Relaxed structures from a DFT study of a free-standing (001) film of 6 cation layers cut from polar orthorhombic (Pca21) ZrO2; polar axis c, with 1 × (O replaced by 2 Cl) on each face per 27 Å² cell, faces named by its polarization as cut

They can include metastable forms, forms that only their symmetry keeps from distorting, and reference structures, such as a clean host or a free molecule. Many lattices were held, and may come from another functional. Learned potentials proposed many of the starting structures, and made any amorphous part.

A film (4 Cl, 22 O and 12 Zr atoms), relaxed in r2SCAN+rVV10:
38
Lattice="5.0622 0 0 0 5.2732 0 0 0 30.2" pbc="T T F"
Cl 2.398 1.512 7.026
Cl 0.163 3.73 7.011
O 4.854 0.984 7.971
Zr 4.008 2.464 8.845
Zr 1.246 0.147 8.852
O 2.579 3.845 9.746
O 0.056 4.021 9.908
O 2.631 1.263 10.082
O 0.121 1.353 10.369
Zr 1.384 2.804 11.198
Zr 3.85 5.111 11.222
O 4.56 3.328 12.22
O 2.023 4.591 12.175
O 2.047 1.926 12.907
O 4.534 0.664 12.96
Zr 1.34 0.159 13.921
Zr 3.88 2.467 13.92
O 2.596 3.862 14.893
O 0.082 4.04 14.914
O 2.596 1.225 15.307
O 0.082 1.404 15.287
Zr 1.34 2.796 16.279
Zr 3.88 5.104 16.281
O 4.534 3.301 17.241
O 2.047 4.562 17.294
O 4.56 0.692 17.98
O 2.023 1.955 18.025
Zr 1.384 0.168 19.003
Zr 3.85 2.474 18.978
O 0.12 3.99 19.831
O 2.631 3.9 20.118
O 0.056 1.385 20.292
O 2.579 1.209 20.455
Zr 1.246 2.784 21.348
Zr 4.008 5.101 21.356
O 4.854 3.622 22.23
Cl 0.165 1.093 23.189
Cl 2.399 4.148 23.174

A film (4 Cl, 22 O and 12 Zr atoms), relaxed in r2SCAN+rVV10:
38
Lattice="5.0622 0 0 0 5.2732 0 0 0 31.2" pbc="T T F"
Cl 2.349 1.619 7.01
Cl 0.221 4.247 7.422
O 4.681 1.658 8.604
Zr 1.231 0.755 8.967
Zr 4.003 3.321 9.41
O 2.553 4.681 10.114
O 2.373 2.077 10.178
O 0.021 4.883 10.474
O 4.875 2.399 10.988
Zr 3.583 0.834 11.554
Zr 1.411 3.515 11.636
O 2.754 2.467 12.722
O 2.184 5.151 12.686
O 4.686 0.918 13.31
O 0.265 3.599 13.349
Zr 3.93 2.592 14.416
Zr 1.017 5.252 14.439
O 2.463 1.222 15.355
O 2.499 3.862 15.364
O 5.03 1.388 15.831
O 4.995 4.029 15.84
Zr 1.399 2.657 16.779
Zr 3.547 5.271 16.756
O 2.802 1.655 17.843
O 2.151 4.334 17.884
O 4.71 0.09 18.511
O 0.228 2.774 18.475
Zr 3.943 1.729 19.56
Zr 1.05 4.409 19.642
O 2.349 2.849 20.211
O 2.55 0.361 20.718
O 4.905 3.161 21.018
O 0.02 0.559 21.08
Zr 1.472 1.917 21.784
Zr 3.754 4.479 22.224
O 2.139 3.584 22.595
Cl 2.756 0.999 23.767
Cl 4.87 3.643 24.19

A film (4 Cl, 22 O and 12 Zr atoms), relaxed in r2SCAN+rVV10:
38
Lattice="5.0622 0 0 0 5.2732 0 0 0 30.8" pbc="T T F"
Cl 2.349 1.665 6.996
Cl 0.224 4.299 7.414
O 4.68 1.713 8.594
Zr 1.231 0.812 8.956
Zr 4.005 3.378 9.402
O 2.554 4.737 10.104
O 2.374 2.134 10.167
O 0.023 4.936 10.465
O 4.877 2.453 10.979
Zr 3.584 0.888 11.545
Zr 1.414 3.567 11.625
O 2.757 2.519 12.712
O 2.184 5.203 12.676
O 4.687 0.964 13.299
O 0.27 3.645 13.341
Zr 1.019 0.022 14.43
Zr 3.934 2.639 14.405
O 2.506 3.914 15.344
O 2.464 1.273 15.356
O 5.031 1.429 15.815
O 4.999 4.07 15.835
Zr 3.551 0.048 16.747
Zr 1.409 2.693 16.763
O 2.789 1.692 17.871
O 2.168 4.356 17.867
O 4.703 0.123 18.487
O 0.262 2.773 18.461
Zr 3.95 1.762 19.579
Zr 1.043 4.452 19.599
O 2.5 3.044 20.409
O 2.451 0.443 20.665
O 4.987 3.188 20.903
O 4.998 0.562 21.062
Zr 1.368 1.941 21.923
Zr 3.568 4.343 21.954
O 2.126 3.471 22.805
Cl 2.608 0.737 23.739
Cl 4.76 3.011 23.804
